Relaxed crystal structures

BaPtSi3 (I4mm), relaxed in r2SCAN+rVV10:
{"group": "I4mm", "cell": {"a": 4.411, "c": 10.038}, "sites": [["Ba", "2a", 0, 0, 0], ["Pt", "2a", 0, 0, 0.648], ["Si", "2a", 0, 0, 0.3929], ["Si", "4b", 0, 0.5, 0.2556]]}

SrPtAl3 (I4mm), relaxed in r2SCAN+rVV10:
{"group": "I4mm", "cell": {"a": 4.344, "c": 10.913}, "sites": [["Sr", "2a", 0, 0, 0], ["Pt", "2a", 0, 0, 0.628], ["Al", "2a", 0, 0, 0.3989], ["Al", "4b", 0, 0.5, 0.2455]]}

SrPtSi3 (I4mm), relaxed in r2SCAN+rVV10:
{"group": "I4mm", "cell": {"a": 4.31, "c": 9.868}, "sites": [["Sr", "2a", 0, 0, 0], ["Pt", "2a", 0, 0, 0.6442], ["Si", "2a", 0, 0, 0.397], ["Si", "4b", 0, 0.5, 0.2573]]}

PtZn3Al (P213), relaxed in r2SCAN+rVV10:
{"group": "P2_13", "cell": {"a": 6.609}, "sites": [["Pt", "4a", 0.6868, 0.6868, 0.6868], ["Al", "4a", 0.063, 0.063, 0.063], ["Zn", "12b", 0.133, 0.2035, 0.4527]]}

PtCd3Zn (P213), relaxed in r2SCAN+rVV10:
{"group": "P2_13", "cell": {"a": 7.047}, "sites": [["Pt", "4a", 0.6837, 0.6837, 0.6837], ["Zn", "4a", 0.0679, 0.0679, 0.0679], ["Cd", "12b", 0.127, 0.202, 0.4557]]}

PtCuAl3 (P3m1), relaxed in PBE:
{"group": "P3m1", "cell": {"a": 4.234, "c": 5.082}, "sites": [["Pt", "1b", "1/3", "2/3", 0.16], ["Cu", "1c", "2/3", "1/3", 0.8483], ["Al", "1a", 0, 0, 0.0239], ["Al", "1b", "1/3", "2/3", 0.6534], ["Al", "1c", "2/3", "1/3", 0.3646]]}

PtCuAl3 (P3m1), relaxed in r2SCAN+rVV10:
{"group": "P3m1", "cell": {"a": 4.189, "c": 5.031}, "sites": [["Pt", "1b", "1/3", "2/3", 0.16], ["Cu", "1c", "2/3", "1/3", 0.8494], ["Al", "1a", 0, 0, 0.0205], ["Al", "1b", "1/3", "2/3", 0.6537], ["Al", "1c", "2/3", "1/3", 0.3638]]}

PtZnAl3 (P3m1), relaxed in PBE:
{"group": "P3m1", "cell": {"a": 4.298, "c": 5.193}, "sites": [["Pt", "1b", "1/3", "2/3", 0.16], ["Zn", "1c", "2/3", "1/3", 0.8296], ["Al", "1a", 0, 0, 0.0413], ["Al", "1b", "1/3", "2/3", 0.6449], ["Al", "1c", "2/3", "1/3", 0.3507]]}

PtCuGa3 (P3m1), relaxed in r2SCAN+rVV10:
{"group": "P3m1", "cell": {"a": 4.243, "c": 5.017}, "sites": [["Pt", "1b", "1/3", "2/3", 0.16], ["Cu", "1c", "2/3", "1/3", 0.8699], ["Ga", "1a", 0, 0, 0.0366], ["Ga", "1b", "1/3", "2/3", 0.6561], ["Ga", "1c", "2/3", "1/3", 0.3888]]}

PtBeAl3 (P3m1), relaxed in PBE:
{"group": "P3m1", "cell": {"a": 4.179, "c": 5.019}, "sites": [["Pt", "1b", "1/3", "2/3", 0.16], ["Be", "1c", "2/3", "1/3", 0.8655], ["Al", "1a", 0, 0, 0.0007], ["Al", "1b", "1/3", "2/3", 0.6575], ["Al", "1c", "2/3", "1/3", 0.3805]]}

PtAuAl3 (P3m1), relaxed in r2SCAN+rVV10:
{"group": "P3m1", "cell": {"a": 4.278, "c": 5.215}, "sites": [["Pt", "1b", "1/3", "2/3", 0.16], ["Au", "1c", "2/3", "1/3", 0.8133], ["Al", "1a", 0, 0, 0.0403], ["Al", "1b", "1/3", "2/3", 0.6364], ["Al", "1c", "2/3", "1/3", 0.3355]]}
